Relaxed point defects in Zn2HfO4 (P4122)

Each is one defect in a periodic cell, named by the atoms that it adds and removes. Nearby atoms may have rearranged, and its site needn't be the most stable one. Unless it was free, the lattice is the bulk crystal's, which may come from another functional.

One O vacancy (Hf16O63Zn32, charge +2), loosely relaxed in r2SCAN:
111
Lattice="6.1715 6.1715 -8.6108 6.1715 -6.1715 -8.6108 -6.1715 6.1715 -8.6108" pbc="T T T"
Zn 4.781 6.145 -23.681
O 4.574 3.224 -21.613
O 4.597 6.121 -21.587
O 7.789 3.227 -21.461
Zn 6.164 4.793 -21.526
Zn 4.595 7.743 -20.459
O 2.96 4.558 -19.462
Hf 7.581 3.063 -19.429
O 6.223 4.576 -19.42
O 2.955 1.588 -19.313
O 6.212 1.576 -19.31
O 9.127 1.592 -19.291
O 2.965 7.785 -19.29
Zn 4.595 4.58 -18.286
O 1.585 0.044 -17.271
O 7.733 0.071 -17.257
Hf 3.08 1.372 -17.305
O 1.627 2.941 -17.319
O 7.777 2.951 -17.34
O 1.594 6.22 -17.275
O 1.635 9.116 -17.306
O 4.617 0.06 -17.153
O 10.773 0.061 -17.153
Zn 0.007 1.373 -17.222
Zn 6.179 1.437 -17.201
Hf 9.267 1.397 -17.226
Zn 0.01 7.533 -17.215
Hf 3.102 7.587 -17.246
O 4.55 2.965 -17.059
O 4.606 6.188 -17.093
Zn 1.571 4.587 -16.165
Zn 1.582 10.754 -16.136
O 3.122 1.566 -15.15
O 9.374 1.628 -15.164
O 3.194 7.805 -15.164
Zn 4.866 -0.059 -15.11
O -0.062 1.554 -15.133
O 6.094 1.669 -15.103
Hf -1.395 3.062 -15.054
Zn -1.353 6.167 -15.07
O -0.052 7.734 -15.135
Hf -1.406 9.25 -15.052
Hf 4.505 2.903 -15.016
O -0.024 4.575 -14.989
O 3.298 4.6 -14.967
Zn 4.557 6.288 -15.001
O -0.044 10.755 -15.013
Zn 7.745 1.598 -13.986
Zn 1.56 7.768 -14.001
Zn 1.482 1.548 -13.935
O 4.576 -2.946 -13.012
O 4.603 -0.019 -13.016
O -1.637 3.216 -13.008
O 4.656 3.293 -13.013
O -1.604 6.125 -12.979
O 4.609 6.12 -12.976
Hf 3.103 -1.402 -12.925
Zn 6.179 -1.37 -12.918
Hf 9.256 -1.409 -12.917
O 7.749 -0.043 -12.866
Zn -0.02 4.823 -12.91
Hf 3.05 4.79 -12.855
O 1.577 6.137 -12.861
O 7.783 -2.964 -12.831
O 1.574 -0.065 -12.844
O 1.668 3.209 -12.833
O 7.713 3.257 -12.831
Zn 6.089 4.783 -12.706
Zn -1.564 7.757 -11.865
Zn 4.622 1.569 -11.819
O 2.959 -1.615 -10.854
O -3.221 4.583 -10.867
Hf 7.58 -3.073 -10.778
O 6.232 -1.567 -10.833
Zn 1.363 -0.009 -10.778
Zn 7.566 0.004 -10.769
Hf 1.4 3.066 -10.755
O 0.055 4.591 -10.845
O 2.959 4.574 -10.837
O 6.23 -4.599 -10.702
O 0.048 1.567 -10.706
O 2.976 1.635 -10.687
O 6.237 1.576 -10.694
Hf 7.6 3.082 -10.744
O 6.23 4.592 -10.72
Zn 1.348 6.171 -10.726
Zn 4.622 -1.572 -9.717
Zn -1.57 4.587 -9.697
Zn 4.58 4.595 -9.636
O 1.594 0.07 -8.7
O 1.602 2.954 -8.706
O 4.574 0.038 -8.554
Zn -0.002 1.347 -8.587
Hf 3.116 1.464 -8.62
O 4.533 -3.184 -8.511
O -1.585 2.945 -8.525
O 4.576 2.955 -8.512
Zn 2.101 -1.574 -7.902
Zn 1.61 4.595 -7.542
O 3.206 1.612 -6.555
O -0.1 1.503 -6.497
Hf -1.395 3.096 -6.466
O 3.245 -1.591 -6.38
O -2.929 4.563 -6.375
O -0.014 4.574 -6.404
O 3.23 4.564 -6.369
Zn 1.563 1.564 -5.391
Hf 3.064 -1.41 -4.315
O 1.487 -0.109 -4.299
Zn -1.573 1.609 -3.218
Zn 1.375 0 -2.154

One O vacancy (Hf16O63Zn32, charge +1, atomic moments summing to 0.5 μB), loosely relaxed in r2SCAN:
111
Lattice="6.1715 6.1715 -8.6108 6.1715 -6.1715 -8.6108 -6.1715 6.1715 -8.6108" pbc="T T T"
Zn 4.786 6.157 -23.682
O 6.126 4.592 -23.624
O 4.572 3.221 -21.62
O 4.595 6.12 -21.585
O 7.792 3.219 -21.455
Zn 6.17 4.8 -21.528
Zn 4.591 7.745 -20.452
O 2.961 4.562 -19.466
Hf 7.591 3.076 -19.408
O 6.228 4.586 -19.433
O 2.957 1.6 -19.295
O 6.219 1.582 -19.322
O 9.129 1.606 -19.285
O 2.961 7.782 -19.281
Zn 4.602 4.59 -18.298
O 1.584 0.049 -17.272
O 7.735 0.067 -17.265
Hf 3.085 1.395 -17.27
O 1.622 2.951 -17.315
O 7.769 2.955 -17.325
O 1.585 6.221 -17.276
O 1.621 9.118 -17.304
O 10.767 0.053 -17.165
Zn 0.002 1.372 -17.221
Zn 6.177 1.436 -17.215
Hf 9.263 1.407 -17.225
Zn 0.005 7.536 -17.218
Hf 3.097 7.579 -17.224
O 4.613 0.063 -17.148
O 4.561 2.966 -17.099
O 4.606 6.206 -17.135
Zn 1.57 4.594 -16.151
O 3.182 1.633 -15.155
O 9.383 1.614 -15.164
O 3.232 7.761 -15.154
Zn 4.861 -0.036 -15.094
O -0.058 1.57 -15.131
O 6.113 1.638 -15.107
Hf -1.412 3.077 -15.069
Zn -1.372 6.17 -15.071
O -0.048 7.741 -15.13
Hf -1.403 9.253 -15.066
Hf 4.626 3.005 -15.036
O -0.047 4.588 -15.004
O 3.249 4.592 -14.968
Zn 4.74 6.166 -15.032
Zn 1.529 1.572 -13.965
Zn 7.755 1.593 -13.985
Zn 1.579 7.754 -14.005
O 4.579 -2.944 -13.005
O 4.602 -0.031 -13.007
O -1.621 3.217 -13.009
O 4.613 3.257 -13.001
O -1.591 6.12 -12.975
O 4.597 6.126 -12.953
Hf 3.098 -1.403 -12.929
Zn 6.177 -1.373 -12.917
Hf 9.257 -1.414 -12.92
O 1.58 -0.054 -12.862
O 7.751 -0.049 -12.867
Zn -0.01 4.803 -12.914
Hf 3.065 4.787 -12.878
Zn 6.129 4.779 -12.854
O 1.569 6.129 -12.857
O 7.783 -2.964 -12.828
O 1.637 3.217 -12.828
O 7.755 3.231 -12.82
Zn -1.57 7.756 -11.856
Zn 4.609 1.569 -11.825
O 2.959 -1.608 -10.864
O -3.221 4.576 -10.855
Hf 7.582 -3.071 -10.771
O 6.229 -1.567 -10.825
Zn 1.378 -0.011 -10.771
Zn 7.567 0.008 -10.77
Hf 1.405 3.074 -10.761
O 0.049 4.589 -10.828
O 2.948 4.571 -10.843
O 6.219 4.59 -10.791
O 6.23 -4.593 -10.7
O 0.054 1.566 -10.711
O 2.963 1.615 -10.678
O 6.231 1.575 -10.701
Hf 7.588 3.085 -10.747
Zn 1.35 6.17 -10.736
Zn 4.6 -1.575 -9.699
Zn -1.578 4.59 -9.683
Zn 4.585 4.59 -9.671
O 1.582 0.055 -8.674
O 1.607 2.95 -8.706
O 4.591 0.047 -8.556
Zn 0.001 1.363 -8.604
Hf 3.102 1.428 -8.613
O 4.551 -3.204 -8.519
O -1.598 2.949 -8.518
O 4.565 2.954 -8.519
Zn 1.722 -1.584 -7.645
Zn -4.586 4.586 -7.528
Zn 1.602 4.593 -7.544
O 3.217 1.607 -6.551
O -0.068 1.53 -6.507
Hf -1.401 3.074 -6.455
O 3.213 -1.604 -6.375
O -2.936 4.555 -6.375
O -0.025 4.573 -6.407
O 3.227 4.563 -6.371
Zn 1.578 1.565 -5.388
Hf 3.076 -1.415 -4.306
O 1.529 -0.086 -4.274
Zn -1.572 1.602 -3.218
Zn 1.359 -0.003 -2.159

One Zn vacancy (Hf16O64Zn31, charge -2), loosely relaxed in r2SCAN:
111
Lattice="6.1715 6.1715 -8.6108 6.1715 -6.1715 -8.6108 -6.1715 6.1715 -8.6108" pbc="T T T"
Zn 5.067 6.212 -23.851
O 4.567 3.219 -21.613
O 4.614 6.115 -21.636
Zn 6.161 4.794 -21.525
O 7.783 3.211 -21.449
O 2.959 4.609 -19.492
O 6.221 1.586 -19.36
Hf 7.58 3.082 -19.367
O 6.215 4.593 -19.436
O 2.949 1.639 -19.268
O 9.118 1.61 -19.306
O 2.973 7.76 -19.298
Zn 4.565 4.56 -18.303
O 7.738 0.102 -17.288
O 7.752 2.947 -17.328
O 1.701 3.045 -17.324
O 1.582 6.232 -17.263
O 1.604 9.087 -17.325
O 4.6 0.104 -17.161
Hf 2.966 1.41 -17.207
Zn 6.17 1.42 -17.225
Hf 9.376 1.4 -17.242
O 4.603 6.215 -17.168
Hf 3.094 7.573 -17.236
O 4.594 2.949 -17.122
Zn 1.601 10.723 -16.166
Zn 1.574 4.595 -16.136
Zn 7.774 4.56 -16.148
O 9.394 1.643 -15.183
O 3.216 7.78 -15.169
Zn 4.802 0.01 -15.094
O 3.224 1.608 -15.142
O 6.122 1.586 -15.09
Hf -1.371 3.064 -15.115
Hf 4.761 3.08 -15.085
Zn -1.41 6.154 -15.07
Zn 4.796 6.16 -15.073
O -0.075 7.734 -15.118
Hf -1.444 9.254 -15.056
O -0.051 4.627 -15.007
O 3.221 4.566 -14.968
O 6.127 4.592 -15.012
O -0.022 10.716 -15.02
O -0.029 1.636 -14.946
Zn 1.614 1.584 -13.954
Zn 7.787 1.589 -14.028
Zn 1.56 7.739 -13.999
O 4.555 -2.949 -13.035
O 4.594 -0.061 -12.98
O 4.558 3.209 -13.002
O -1.606 3.251 -13.01
O 4.587 6.106 -12.989
Hf 3.085 -1.425 -12.926
Zn 6.188 -1.381 -12.923
Hf 9.259 -1.389 -12.941
O 1.583 -0.065 -12.85
O 7.751 -0.034 -12.89
Hf 3.084 4.746 -12.911
Hf -3.087 4.783 -12.898
Zn -0.016 4.791 -12.914
Zn 6.181 4.795 -12.922
O -1.58 6.135 -12.947
O 1.577 6.112 -12.857
O 7.776 -2.92 -12.825
O 1.615 3.222 -12.803
O 7.777 3.218 -12.836
Zn -1.563 1.582 -11.909
Zn 4.554 7.754 -11.884
Zn 4.612 1.567 -11.838
Zn -1.616 7.76 -11.812
O 2.95 -1.604 -10.867
O -3.194 4.502 -10.855
O 2.948 4.555 -10.852
O 6.221 -1.547 -10.83
Zn 1.373 -0.011 -10.766
Zn 7.581 -0.019 -10.766
Hf 1.403 3.092 -10.754
Hf 7.611 3.081 -10.782
O 6.193 4.545 -10.819
O 0.047 4.599 -10.802
Hf 7.545 -3.109 -10.719
O 0.05 1.573 -10.716
O 2.955 1.609 -10.668
O 6.245 1.561 -10.718
Zn 1.368 6.182 -10.745
Zn 4.597 -1.576 -9.699
Zn 4.57 4.55 -9.673
Zn -1.603 4.649 -9.668
O 1.568 0.044 -8.671
O 1.608 2.958 -8.699
O -4.501 6.105 -8.691
O 4.588 0.06 -8.573
Zn 0 1.371 -8.613
Hf 3.078 1.403 -8.601
Zn 6.172 1.373 -8.611
O 4.467 -3.13 -8.513
O 4.568 2.915 -8.514
O -1.609 2.958 -8.529
O 4.499 6.104 -8.536
Zn 1.601 4.647 -7.56
O -0.051 1.573 -6.51
O 3.197 1.586 -6.539
Hf -1.403 3.09 -6.474
O 3.19 4.499 -6.372
O -2.949 4.554 -6.374
O -0.049 4.599 -6.424
O 3.211 -1.565 -6.349
Zn 1.561 1.584 -5.317
O 1.557 -0.056 -4.203
O 0.026 1.636 -2.283
Zn 1.109 0.042 -1.991

One Zn vacancy (Hf16O64Zn31, charge -1, atomic moments summing to 0.9 μB), loosely relaxed in r2SCAN:
111
Lattice="6.1715 6.1715 -8.6108 6.1715 -6.1715 -8.6108 -6.1715 6.1715 -8.6108" pbc="T T T"
Zn 5.059 6.212 -23.837
O 4.569 3.224 -21.615
O 4.616 6.118 -21.647
O 7.785 3.208 -21.451
Zn 6.161 4.793 -21.528
O 2.961 4.608 -19.488
Hf 7.577 3.077 -19.387
O 6.219 4.589 -19.437
O 2.953 1.648 -19.263
O 6.216 1.582 -19.347
O 9.117 1.606 -19.3
O 2.974 7.756 -19.303
Zn 4.575 4.571 -18.308
O 7.725 0.11 -17.28
O 7.735 2.936 -17.321
O 1.713 3.052 -17.328
O 1.583 6.23 -17.266
O 1.605 9.089 -17.323
O 4.616 0.11 -17.169
Hf 2.975 1.437 -17.207
Zn 6.171 1.441 -17.224
Hf 9.367 1.436 -17.242
O 4.603 6.211 -17.166
Hf 3.094 7.573 -17.24
O 4.607 2.936 -17.128
Zn 1.6 10.71 -16.157
Zn 1.571 4.606 -16.132
Zn 7.766 4.572 -16.142
O 9.389 1.649 -15.186
O 3.219 7.779 -15.172
Zn 4.798 0.012 -15.083
O 3.224 1.605 -15.148
O 6.124 1.582 -15.103
Hf -1.374 3.067 -15.101
Hf 4.763 3.077 -15.061
Zn -1.415 6.157 -15.069
Zn 4.794 6.161 -15.071
O -0.075 7.729 -15.119
Hf -1.444 9.246 -15.06
O 6.118 -1.567 -15.033
O -0.027 1.631 -14.961
O -0.054 4.626 -15.009
O 3.222 4.557 -14.973
O 6.122 4.589 -15.011
O -0.025 10.718 -15.027
Zn 1.613 1.579 -13.952
Zn 7.781 1.59 -14.018
Zn 1.564 7.737 -14.006
O 4.557 -2.951 -13.029
O 4.595 -0.058 -12.977
O 4.557 3.206 -12.998
O -1.606 3.25 -13.009
O 4.587 6.102 -12.987
Hf 3.092 -1.424 -12.93
Zn 6.187 -1.378 -12.923
Hf 9.257 -1.388 -12.947
O 1.583 -0.07 -12.852
O 7.751 -0.035 -12.889
Hf 3.079 4.748 -12.908
Hf -3.088 4.782 -12.892
Zn -0.015 4.793 -12.914
Zn 6.18 4.794 -12.918
O -1.581 6.134 -12.949
O 1.576 6.114 -12.861
O 7.776 -2.922 -12.829
O 1.614 3.221 -12.808
O 7.772 3.223 -12.835
Zn -1.562 1.579 -11.907
Zn 4.557 7.75 -11.886
Zn 4.608 1.564 -11.83
Zn -1.611 7.762 -11.823
O 6.197 -4.541 -10.878
O 2.948 -1.614 -10.865
O 6.224 -1.546 -10.829
Zn 1.375 -0.01 -10.768
Zn 7.586 -0.015 -10.768
Hf 1.401 3.086 -10.757
Hf 7.615 3.075 -10.78
O -3.194 4.507 -10.849
O 6.195 4.546 -10.81
O 0.053 4.603 -10.804
O 2.943 4.563 -10.846
Zn 1.371 6.184 -10.756
Hf 7.545 -3.105 -10.739
O 0.05 1.569 -10.716
O 2.953 1.607 -10.667
O 6.247 1.557 -10.717
Zn 4.599 -1.565 -9.705
Zn 4.57 4.538 -9.681
Zn -1.59 4.633 -9.677
O 1.567 0.04 -8.673
O 1.607 2.962 -8.7
O -4.478 6.095 -8.698
O 4.588 0.058 -8.572
Zn 0 1.37 -8.613
Hf 3.076 1.402 -8.6
Zn 6.171 1.37 -8.611
O 4.458 -3.121 -8.511
O 4.566 2.916 -8.516
O -1.608 2.961 -8.526
O 4.475 6.094 -8.529
Zn 1.59 4.634 -7.548
O -0.051 1.57 -6.511
O 3.197 1.583 -6.536
Hf -1.402 3.088 -6.467
O 3.209 -1.566 -6.35
O 3.192 4.504 -6.377
O -2.946 4.563 -6.381
Zn 1.56 1.58 -5.321
O 1.555 -0.053 -4.193
Zn 1.117 0.04 -2.006

One Hf vacancy (Hf15O64Zn32, charge -4), loosely relaxed in r2SCAN:
111
Lattice="6.1715 6.1715 -8.6108 6.1715 -6.1715 -8.6108 -6.1715 6.1715 -8.6108" pbc="T T T"
Zn 4.789 6.179 -23.7
O 6.116 4.588 -23.607
O 4.571 3.23 -21.634
O 4.585 6.11 -21.6
Zn 6.168 4.799 -21.529
O 7.779 3.208 -21.428
Zn 4.575 7.742 -20.475
O 2.976 4.597 -19.472
O 6.257 4.631 -19.46
O 6.245 1.59 -19.396
O 9.134 1.626 -19.289
Hf 7.594 3.099 -19.349
O 2.958 7.754 -19.285
Hf 1.518 2.988 -19.241
Zn 4.61 4.602 -18.325
Zn 5.856 1.377 -17.372
O 7.76 0.084 -17.308
O 7.826 3.008 -17.332
O 1.366 3.102 -17.282
O 1.564 6.239 -17.263
O 1.596 9.084 -17.323
Hf 9.26 1.434 -17.224
O 4.808 3.1 -17.169
O 4.607 6.239 -17.186
Hf 3.085 7.577 -17.225
O 10.755 0.082 -17.14
Zn 0.317 1.383 -17.077
Zn 1.561 4.602 -16.124
Zn 7.671 4.577 -16.119
Zn 4.549 0.058 -15.201
O 9.383 1.626 -15.158
Hf 4.649 2.987 -15.204
O 3.216 7.754 -15.166
O -0.071 1.59 -15.052
O 6.101 1.591 -15.112
Hf -1.42 3.099 -15.101
Zn 4.805 6.139 -15.073
Zn -1.401 6.196 -15.062
O -0.054 7.762 -15.112
Hf -1.416 9.281 -15.069
O -0.084 4.632 -14.987
O 3.195 4.599 -14.978
O 6.086 4.589 -14.962
O 3.26 1.599 -14.936
Zn 1.609 1.567 -14.004
Zn 7.697 1.579 -14.037
Zn 1.598 7.742 -13.974
O 4.529 -2.994 -13.014
O 4.594 -0.089 -12.957
O -1.607 3.207 -13.021
O 4.583 3.259 -12.995
O -1.577 6.102 -12.988
O 4.568 6.145 -12.959
Hf 3.1 -1.429 -12.91
Zn 6.186 -1.385 -12.918
Hf 9.217 -1.432 -12.917
O 7.775 -0.024 -12.879
Hf 3.127 4.735 -12.922
Zn 0.004 4.799 -12.917
Zn 6.159 4.787 -12.919
O 1.588 6.11 -12.85
O 7.763 -2.913 -12.84
O 1.578 -0.069 -12.849
O 1.6 3.228 -12.815
O 7.814 3.179 -12.824
Zn 4.604 1.591 -11.921
Zn -1.606 7.738 -11.833
O 2.977 -1.603 -10.853
O 6.256 -1.58 -10.877
O -3.188 4.5 -10.88
O 6.211 4.546 -10.871
O -3.258 7.769 -10.903
Zn 1.402 0.023 -10.774
Zn 7.538 -0.032 -10.764
Hf 1.418 3.109 -10.77
Hf 7.569 3.091 -10.772
O 0.057 4.588 -10.841
O 2.97 4.561 -10.841
O 6.243 -4.582 -10.728
O 0.056 1.59 -10.724
O 2.962 1.611 -10.676
O 6.219 1.56 -10.727
Zn 1.385 6.179 -10.749
Zn -4.552 6.228 -10.637
Zn 4.674 -1.594 -9.717
Zn -1.604 4.616 -9.673
Zn 4.656 4.667 -9.679
O 1.578 0.066 -8.658
O 1.609 2.967 -8.702
O -4.763 6.033 -8.739
O 4.595 0.067 -8.567
Zn -0.002 1.39 -8.611
Hf 3.087 1.421 -8.613
Zn 6.174 1.393 -8.615
O 4.52 -3.165 -8.506
O -1.595 2.911 -8.516
O 4.565 2.966 -8.526
O -1.409 6.03 -8.487
Zn -4.569 4.62 -7.554
Zn 1.518 4.667 -7.547
O 3.211 1.612 -6.55
O -0.047 1.56 -6.501
Hf -1.396 3.093 -6.455
O 3.196 -1.603 -6.374
O -0.036 4.547 -6.354
O 3.204 4.561 -6.386
O -2.984 4.5 -6.348
Zn 1.567 1.592 -5.307
Hf 3.073 -1.429 -4.319
O 1.58 -0.087 -4.271
Zn -1.525 1.577 -3.191

One Hf vacancy (Hf15O64Zn32, charge -3, atomic moments summing to 0.9 μB), loosely relaxed in r2SCAN:
111
Lattice="6.1715 6.1715 -8.6108 6.1715 -6.1715 -8.6108 -6.1715 6.1715 -8.6108" pbc="T T T"
Zn 4.782 6.18 -23.694
O 6.123 4.592 -23.626
O 4.574 3.233 -21.636
O 4.589 6.109 -21.599
Zn 6.168 4.794 -21.529
O 7.777 3.203 -21.427
Zn 4.577 7.738 -20.474
O 2.976 4.602 -19.472
O 6.255 4.624 -19.457
O 6.234 1.578 -19.373
O 9.136 1.614 -19.287
Hf 7.592 3.092 -19.347
O 2.958 7.766 -19.282
Hf 1.534 3.002 -19.244
Zn 4.611 4.603 -18.323
O 7.723 0.089 -17.297
Zn 5.882 1.401 -17.341
O 7.824 2.992 -17.329
O 1.376 3.095 -17.283
O 1.563 6.243 -17.267
O 1.603 9.104 -17.323
O 10.791 0.088 -17.151
Hf 9.258 1.433 -17.224
O 4.796 3.095 -17.167
O 4.608 6.242 -17.18
Hf 3.086 7.573 -17.225
Zn 0.288 1.403 -17.107
Zn 1.56 4.603 -16.127
Zn 7.672 4.572 -16.125
O 9.381 1.613 -15.161
Hf 4.639 3.003 -15.205
O 3.216 7.765 -15.167
Zn 4.564 0.064 -15.137
O -0.061 1.578 -15.076
O 6.088 1.573 -15.142
Hf -1.419 3.092 -15.102
Zn 4.818 6.138 -15.071
Zn -1.394 6.191 -15.065
O -0.052 7.763 -15.116
Hf -1.42 9.275 -15.07
O 6.101 -1.584 -15.003
O -0.083 4.624 -14.99
O 3.195 4.6 -14.977
O 6.089 4.582 -14.965
O 3.259 1.593 -14.941
Zn 1.608 1.567 -13.999
Zn 7.688 1.58 -14.047
Zn 1.596 7.738 -13.976
O 4.54 -2.99 -13.01
O -1.606 3.203 -13.023
O 4.587 3.261 -12.992
O -1.577 6.098 -12.989
O 4.577 6.147 -12.953
Hf 3.099 -1.434 -12.892
Zn 6.189 -1.392 -12.92
Hf 9.216 -1.427 -12.918
O 4.596 -0.09 -12.945
O 7.767 -0.023 -12.884
Hf 3.128 4.742 -12.921
Zn 0.005 4.795 -12.917
Zn 6.156 4.779 -12.918
O 7.758 -2.91 -12.846
O 1.578 -0.073 -12.848
O 1.598 3.233 -12.812
O 7.803 3.183 -12.829
O 1.585 6.108 -12.85
Zn 4.599 1.595 -11.913
Zn -1.606 7.738 -11.838
O 6.255 -1.59 -10.874
O -3.191 4.515 -10.883
O -3.258 7.764 -10.897
O 2.974 -1.61 -10.845
Zn 1.396 0.019 -10.772
Zn 7.525 -0.033 -10.765
Hf 1.421 3.103 -10.768
Hf 7.574 3.084 -10.783
O 0.05 4.592 -10.822
O 2.969 4.568 -10.835
O 6.244 4.588 -10.833
Zn 1.392 6.181 -10.755
O 6.257 -4.599 -10.696
O 0.053 1.59 -10.721
O 2.96 1.612 -10.676
O 6.216 1.57 -10.723
Zn -4.564 6.236 -10.7
Zn 4.671 -1.599 -9.714
Zn -1.606 4.584 -9.698
Zn 4.642 4.65 -9.682
O 1.575 0.062 -8.66
O 1.607 2.965 -8.7
O -4.665 6.062 -8.723
O 4.597 0.061 -8.566
Zn 0.001 1.39 -8.61
Hf 3.086 1.413 -8.614
Zn 6.171 1.392 -8.615
O 4.521 -3.181 -8.51
O -1.601 2.93 -8.515
O 4.565 2.964 -8.527
O -1.507 6.06 -8.503
Zn -4.564 4.584 -7.53
Zn 1.53 4.65 -7.544
O 3.214 1.612 -6.551
O -0.044 1.57 -6.504
O 3.198 -1.611 -6.382
Hf -1.4 3.085 -6.444
O 3.204 4.568 -6.392
O -2.98 4.514 -6.344
Zn 1.573 1.596 -5.314
Hf 3.073 -1.433 -4.335
O 1.576 -0.088 -4.281
Zn -1.515 1.579 -3.181

One interstitial O atom (Hf16O65Zn32, charge -2), loosely relaxed in r2SCAN:
113
Lattice="6.1715 6.1715 -8.6108 6.1715 -6.1715 -8.6108 -6.1715 6.1715 -8.6108" pbc="T T T"
O 6.084 4.665 -23.647
Zn 4.752 6.276 -23.582
O 4.552 3.219 -21.64
O 7.746 3.221 -21.455
Zn 6.148 4.791 -21.516
O 4.572 6.085 -21.547
Hf 7.551 3.054 -19.374
O 2.944 4.624 -19.439
O 6.192 4.573 -19.427
O 2.904 1.584 -19.3
O 9.081 1.562 -19.284
O 2.977 7.819 -19.29
Zn 4.561 4.518 -18.249
O 1.597 0.1 -17.251
Hf 3.189 1.369 -17.266
O 7.56 2.859 -17.328
O 2.333 3.145 -17.312
O 1.571 6.263 -17.292
O 1.643 9.161 -17.298
O 4.675 -0.023 -17.15
O 10.753 0.099 -17.195
Zn 6.174 1.342 -17.22
Hf 9.163 1.367 -17.179
O 0.005 3.454 -17.221
O 4.603 6.206 -17.161
Zn 0.002 7.558 -17.222
Hf 3.098 7.567 -17.234
O 4.792 2.859 -17.116
Zn 7.784 4.519 -16.195
Zn 1.512 4.571 -16.185
Hf -1.296 3.237 -15.393
O 3.266 1.56 -15.161
O 3.207 7.763 -15.168
O -0.062 1.612 -15.137
O 9.446 1.583 -15.145
Hf 4.795 3.052 -15.073
Zn 4.832 6.14 -15.071
O -0.06 7.828 -15.14
Hf -1.438 9.335 -15.099
O 9.334 -1.609 -14.967
Zn 4.809 -0.001 -15.029
O 6.146 1.544 -15.02
O 3.268 4.562 -14.972
O 6.154 4.573 -15.016
Zn -1.394 6.275 -15.002
O -0.037 4.757 -14.904
Zn 1.59 1.568 -14.039
Zn 7.82 1.59 -13.984
Zn 1.557 7.747 -13.995
O -1.561 3.225 -13.132
O 4.515 -2.984 -12.993
O 4.576 -0.062 -12.956
O 4.6 3.222 -12.991
Hf -3.035 4.695 -12.97
O -1.606 6.137 -12.95
O 4.616 6.118 -12.953
Hf 9.207 -1.477 -12.863
Hf 3.071 -1.414 -12.892
Zn 6.197 -1.402 -12.928
O 1.556 -0.055 -12.883
O 7.78 -0.034 -12.883
Zn -0.022 4.771 -12.904
Hf 3.102 4.758 -12.94
Zn 6.196 4.789 -12.924
O 1.597 6.111 -12.878
O 1.66 3.186 -12.843
O 7.795 3.217 -12.804
O 7.737 -2.946 -12.704
Zn -1.57 1.616 -11.933
Zn 4.62 1.575 -11.84
Zn 4.586 7.741 -11.797
Zn -1.643 7.763 -11.849
O 2.903 -1.605 -10.86
O 6.21 -1.417 -10.928
O 2.964 4.548 -10.863
O -3.16 4.566 -10.865
O 0.069 4.558 -10.852
Zn 1.348 -0.034 -10.76
Zn 7.571 0.098 -10.83
Hf 1.443 3.054 -10.796
O 6.262 4.663 -10.798
Zn 1.366 6.17 -10.803
O 0.031 7.716 -10.814
O 6.238 -4.562 -10.699
O 0.052 1.569 -10.74
O 2.971 1.592 -10.666
O 6.238 1.654 -10.695
Hf 7.614 3.161 -10.735
Hf 7.471 -2.937 -10.444
Zn -1.538 4.544 -9.69
Zn 4.599 4.628 -9.709
Zn 4.665 -1.598 -9.645
O 1.571 0.035 -8.67
O 1.58 2.927 -8.719
O 1.502 6.15 -8.684
Zn 6.174 -4.854 -8.613
Zn 0.001 1.375 -8.612
Hf 3.076 1.395 -8.6
O 3.849 -3.029 -8.526
O 4.603 0.093 -8.542
O -1.576 2.925 -8.503
O 4.531 2.989 -8.536
Zn 1.542 4.546 -7.533
Zn -4.596 4.628 -7.515
O -0.047 1.572 -6.484
O 3.201 1.645 -6.543
O 3.229 -1.552 -6.394
Hf -1.439 3.055 -6.427
O -2.963 4.546 -6.359
O -0.066 4.561 -6.371
Zn 1.573 1.616 -5.289
O 1.602 -0.087 -4.288
Zn 1.428 0.102 -2.251
